Relaxed structures: Fm-3m NaBr(110) on P-421m AgYTe2(001)

6 cells of NaBr(110) on 3 of AgYTe2(001), with [1-1-2] along [100]; the film is strained by +4.8% and −1.2% in the plane and −1.3% along its normal. The learned potential PET-MAD placed the film on the substrate, for up to three pairs of terminations. DFT then relaxed up to 6 Å on each side of the interface, with the rest of the substrate held and the rest of the film rigid, and the same atoms of each slab alone.

The interface (30 Ag, 54 Br, 54 Na, 60 Te and 30 Y atoms), relaxed in r2SCAN+rVV10:
228
Lattice="7.1244 0 0 0 21.3732 0 0 0 53.76" pbc="T T F"
Te 2.019 1.553 6.98
Te 5.11 5.587 6.979
Te 2.019 8.677 6.98
Te 5.11 12.712 6.979
Te 2.019 15.802 6.98
Te 5.11 19.836 6.979
Y 7.122 3.567 7.839
Y 7.122 10.691 7.839
Y 7.122 17.816 7.839
Ag 0.001 0.004 8.34
Ag 3.559 3.57 8.333
Ag 0.001 7.128 8.34
Ag 3.559 10.694 8.333
Ag 0.001 14.253 8.34
Ag 3.559 17.819 8.333
Y 3.564 0.001 9.144
Y 3.564 7.126 9.144
Y 3.564 14.25 9.144
Te 5.609 2.054 9.808
Te 1.514 5.077 9.81
Te 5.609 9.178 9.808
Te 1.514 12.202 9.81
Te 5.609 16.303 9.808
Te 1.514 19.326 9.81
Te 2.12 1.442 11.676
Te 5.004 5.682 11.676
Te 2.12 8.566 11.676
Te 5.004 12.807 11.676
Te 2.12 15.691 11.676
Te 5.004 19.931 11.676
Y 0 3.562 12.062
Y 0 10.687 12.062
Y 0 17.811 12.062
Ag 0 0 13
Ag 3.562 3.562 13
Ag 0 7.124 13
Ag 3.562 10.687 13
Ag 0 14.249 13
Ag 3.562 17.811 13
Y 3.562 0 13.937
Y 3.562 7.124 13.937
Y 3.562 14.249 13.937
Te 5.682 2.12 14.324
Te 1.442 5.004 14.324
Te 5.682 9.245 14.324
Te 1.442 12.129 14.324
Te 5.682 16.369 14.324
Te 1.442 19.253 14.324
Te 2.12 1.442 16.309
Te 5.004 5.682 16.309
Te 2.12 8.566 16.309
Te 5.004 12.807 16.309
Te 2.12 15.691 16.309
Te 5.004 19.931 16.309
Y 0 3.562 16.696
Y 0 10.687 16.696
Y 0 17.811 16.696
Ag 0 0 17.633
Ag 3.562 3.562 17.633
Ag 0 7.124 17.633
Ag 3.562 10.687 17.633
Ag 0 14.249 17.633
Ag 3.562 17.811 17.633
Y 3.562 0 18.571
Y 3.562 7.124 18.571
Y 3.562 14.249 18.571
Te 5.682 2.12 18.957
Te 1.442 5.004 18.957
Te 5.682 9.245 18.957
Te 1.442 12.129 18.957
Te 5.682 16.369 18.957
Te 1.442 19.253 18.957
Te 2.12 1.442 20.943
Te 5.004 5.682 20.943
Te 2.12 8.566 20.943
Te 5.004 12.807 20.943
Te 2.12 15.691 20.943
Te 5.004 19.931 20.943
Y 0 3.562 21.33
Y 0 10.687 21.33
Y 0 17.811 21.33
Ag 0 0 22.267
Ag 3.562 3.562 22.267
Ag 0 7.124 22.267
Ag 3.562 10.687 22.267
Ag 0 14.249 22.267
Ag 3.562 17.811 22.267
Y 3.562 0 23.204
Y 3.562 7.124 23.204
Y 3.562 14.249 23.204
Te 1.443 19.266 23.549
Te 5.656 2.125 23.586
Te 1.413 5.001 23.613
Te 5.71 9.241 23.611
Te 1.468 12.119 23.584
Te 5.688 16.358 23.554
Te 1.964 1.423 25.54
Te 5.156 12.801 25.51
Te 4.923 5.663 25.595
Te 2.186 8.579 25.585
Te 2.242 15.702 25.591
Te 4.893 19.91 25.606
Y 0.017 17.819 25.866
Y 7.013 3.536 26.023
Y 0.105 10.702 26.023
Ag 7.11 7.134 26.749
Ag 3.347 3.566 26.839
Ag 3.753 10.685 26.826
Ag 0.239 14.113 26.848
Ag 6.938 0.042 26.902
Ag 3.584 17.789 26.973
Y 3.795 14.25 27.794
Y 3.325 21.322 27.818
Y 3.549 7.129 27.858
Te 5.924 16.288 28.077
Te 5.394 2.164 28.242
Te 1.32 5.082 28.21
Te 5.77 9.181 28.209
Te 1.242 19.238 28.167
Te 1.72 12.061 28.262
Br 1.583 1.219 29.895
Br 5.568 12.971 29.865
Br 4.21 19.796 30.147
Br 4.764 5.677 30.223
Br 2.312 8.62 30.189
Br 3.05 15.748 30.159
Na 7.101 7.156 30.301
Na 2.9 3.589 30.358
Na 4.169 10.69 30.39
Na 6.605 18.07 30.417
Na 1.003 13.97 30.577
Na 6.02 0.471 30.668
Na 5.043 14.452 32.212
Na 2.965 17.837 32.182
Na 0.953 10.525 32.343
Na 6.076 3.943 32.394
Br 1.285 5.42 32.409
Na 3.531 7.197 32.407
Br 5.782 8.972 32.404
Na 1.874 0.198 32.512
Br 4.057 2.031 32.523
Br 3.005 12.406 32.485
Br 0.43 16.073 32.485
Br 6.673 19.921 32.644
Br 6.833 12.544 34.337
Br 0.198 1.969 34.392
Br 4.351 16.152 34.381
Na 4.996 0.137 34.495
Na 2.47 3.716 34.497
Br 4.766 5.499 34.479
Na 7.093 7.225 34.473
Br 2.282 8.955 34.451
Na 4.585 10.762 34.465
Na 2.036 14.309 34.454
Br 2.666 19.704 34.469
Na 6.935 17.863 34.583
Na 1.137 0.099 36.534
Br 3.512 1.881 36.534
Na 5.887 3.662 36.534
Br 1.137 5.443 36.534
Na 3.512 7.224 36.534
Br 5.887 9.005 36.534
Na 1.137 10.786 36.534
Br 3.512 12.567 36.534
Na 5.887 14.348 36.534
Br 1.137 16.129 36.534
Na 3.512 17.91 36.534
Br 5.887 19.692 36.534
Na 4.7 0.099 38.588
Br 7.074 1.881 38.588
Na 2.325 3.662 38.588
Br 4.7 5.443 38.588
Na 7.074 7.224 38.588
Br 2.325 9.005 38.588
Na 4.7 10.786 38.588
Br 7.074 12.567 38.588
Na 2.325 14.348 38.588
Br 4.7 16.129 38.588
Na 7.074 17.91 38.588
Br 2.325 19.692 38.588
Na 1.137 0.099 40.643
Br 3.512 1.881 40.643
Na 5.887 3.662 40.643
Br 1.137 5.443 40.643
Na 3.512 7.224 40.643
Br 5.887 9.005 40.643
Na 1.137 10.786 40.643
Br 3.512 12.567 40.643
Na 5.887 14.348 40.643
Br 1.137 16.129 40.643
Na 3.512 17.91 40.643
Br 5.887 19.692 40.643
Na 4.7 0.099 42.669
Br 7.076 1.883 42.711
Na 2.325 3.661 42.669
Br 4.702 5.445 42.711
Na 7.075 7.223 42.669
Br 2.327 9.007 42.711
Na 4.7 10.786 42.669
Br 7.076 12.569 42.711
Na 2.325 14.348 42.669
Br 4.702 16.131 42.711
Na 7.075 17.91 42.669
Br 2.327 19.694 42.711
Br 3.519 1.883 44.726
Br 1.144 5.445 44.726
Br 5.894 9.007 44.726
Br 3.519 12.569 44.726
Br 1.144 16.131 44.726
Br 5.894 19.694 44.726
Na 1.148 0.097 44.851
Na 5.898 3.659 44.851
Na 3.523 7.221 44.851
Na 1.148 10.784 44.851
Na 5.898 14.346 44.851
Na 3.523 17.908 44.851
Na 4.707 0.103 46.61
Na 2.332 3.665 46.61
Na 7.082 7.228 46.61
Na 4.707 10.79 46.61
Na 2.332 14.352 46.61
Na 7.082 17.914 46.61
Br 7.085 1.882 46.834
Br 4.71 5.445 46.834
Br 2.336 9.007 46.834
Br 7.085 12.569 46.834
Br 4.71 16.131 46.834
Br 2.336 19.693 46.834

The strained slab of Fm-3m NaBr(110) alone (54 Br and 54 Na atoms), relaxed in r2SCAN+rVV10:
108
Lattice="7.1244 0 0 0 21.3732 0 0 0 30.24" pbc="T T F"
Br 7.092 1.867 6.875
Br 4.717 5.432 6.881
Br 2.34 8.995 6.88
Br 7.09 12.555 6.879
Br 4.717 16.116 6.877
Br 2.343 19.677 6.878
Na 4.711 0.09 7.096
Na 2.341 3.656 7.094
Na 7.092 7.219 7.098
Na 4.708 10.775 7.098
Na 2.331 14.333 7.097
Na 7.085 17.902 7.096
Na 1.153 0.091 8.847
Na 3.528 17.9 8.847
Na 5.904 3.648 8.852
Na 3.527 7.214 8.851
Na 1.15 10.779 8.854
Na 5.901 14.34 8.85
Br 3.526 1.872 8.982
Br 1.151 5.433 8.985
Br 5.9 8.997 8.986
Br 3.526 12.558 8.985
Br 1.152 16.119 8.985
Br 5.902 19.683 8.983
Na 4.71 0.089 11.043
Br 7.09 1.869 11.001
Na 2.34 3.652 11.043
Br 4.714 5.431 11.004
Na 7.09 7.215 11.042
Br 2.34 8.993 11.004
Na 4.712 10.776 11.045
Br 7.091 12.554 11.003
Na 2.338 14.34 11.043
Br 4.716 16.117 11.003
Na 7.088 17.903 11.043
Br 2.341 19.68 11.004
Na 1.152 0.089 13.065
Br 3.527 1.87 13.065
Na 5.902 3.651 13.065
Br 1.152 5.432 13.065
Na 3.527 7.213 13.065
Br 5.902 8.994 13.065
Na 1.152 10.775 13.065
Br 3.527 12.556 13.065
Na 5.902 14.337 13.065
Br 1.152 16.119 13.065
Na 3.527 17.9 13.065
Br 5.902 19.681 13.065
Na 4.715 0.089 15.12
Br 7.089 1.87 15.12
Na 2.34 3.651 15.12
Br 4.715 5.432 15.12
Na 7.089 7.213 15.12
Br 2.34 8.994 15.12
Na 4.715 10.775 15.12
Br 7.089 12.556 15.12
Na 2.34 14.337 15.12
Br 4.715 16.119 15.12
Na 7.089 17.9 15.12
Br 2.34 19.681 15.12
Na 1.152 0.089 17.174
Br 3.527 1.87 17.174
Na 5.902 3.651 17.174
Br 1.152 5.432 17.174
Na 3.527 7.213 17.174
Br 5.902 8.994 17.174
Na 1.152 10.775 17.174
Br 3.527 12.556 17.174
Na 5.902 14.337 17.174
Br 1.152 16.119 17.174
Na 3.527 17.9 17.174
Br 5.902 19.681 17.174
Na 4.715 0.088 19.2
Br 7.091 1.872 19.242
Na 2.34 3.65 19.2
Br 4.717 5.434 19.242
Na 7.09 7.213 19.2
Br 2.342 8.996 19.242
Na 4.715 10.775 19.2
Br 7.091 12.558 19.242
Na 2.34 14.337 19.2
Br 4.717 16.121 19.242
Na 7.09 17.899 19.2
Br 2.342 19.683 19.242
Br 3.534 1.872 21.257
Br 1.159 5.434 21.257
Br 5.909 8.996 21.257
Br 3.534 12.559 21.257
Br 1.159 16.121 21.257
Br 5.909 19.683 21.257
Na 1.163 0.086 21.383
Na 5.913 3.648 21.383
Na 3.538 7.211 21.383
Na 1.163 10.773 21.383
Na 5.913 14.335 21.383
Na 3.538 17.897 21.383
Na 4.722 0.092 23.141
Na 2.347 3.655 23.141
Na 7.097 7.217 23.141
Na 4.722 10.779 23.141
Na 2.347 14.341 23.141
Na 7.097 17.904 23.141
Br 7.1 1.871 23.365
Br 4.725 5.434 23.365
Br 2.351 8.996 23.365
Br 7.1 12.558 23.365
Br 4.725 16.12 23.365
Br 2.351 19.683 23.365
